Relaxed crystal structures

InTeS2 (R-3m), relaxed in r2SCAN+rVV10:
{"group": "R-3m", "cell": {"a": 3.785, "c": 24.329}, "sites": [["In", "3a", 0, 0, 0], ["Te", "3b", 0, 0, 0.5], ["S", "6c", 0, 0, 0.3922]]}

HgTaTe2 (R-3m), relaxed in r2SCAN+rVV10:
{"group": "R-3m", "cell": {"a": 3.662, "c": 29.039}, "sites": [["Hg", "3a", 0, 0, 0], ["Ta", "3b", 0, 0, 0.5], ["Te", "6c", 0, 0, 0.2292]]}

AgSbTe2 (R-3m), relaxed in PBEsol:
{"group": "R-3m", "cell": {"a": 4.281, "c": 20.379}, "sites": [["Ag", "3a", 0, 0, 0], ["Sb", "3b", 0, 0, 0.5], ["Te", "6c", 0, 0, 0.2559]]}

Sc2PTe (R-3m), relaxed in r2SCAN+rVV10:
{"group": "R-3m", "cell": {"a": 3.889, "c": 19.867}, "sites": [["Sc", "6c", 0, 0, 0.2645], ["P", "3a", 0, 0, 0], ["Te", "3b", 0, 0, 0.5]]}

AgSnTe2 (R-3m), relaxed in r2SCAN+rVV10:
{"group": "R-3m", "cell": {"a": 4.263, "c": 20.75}, "sites": [["Ag", "3a", 0, 0, 0], ["Sn", "3b", 0, 0, 0.5], ["Te", "6c", 0, 0, 0.2539]]}
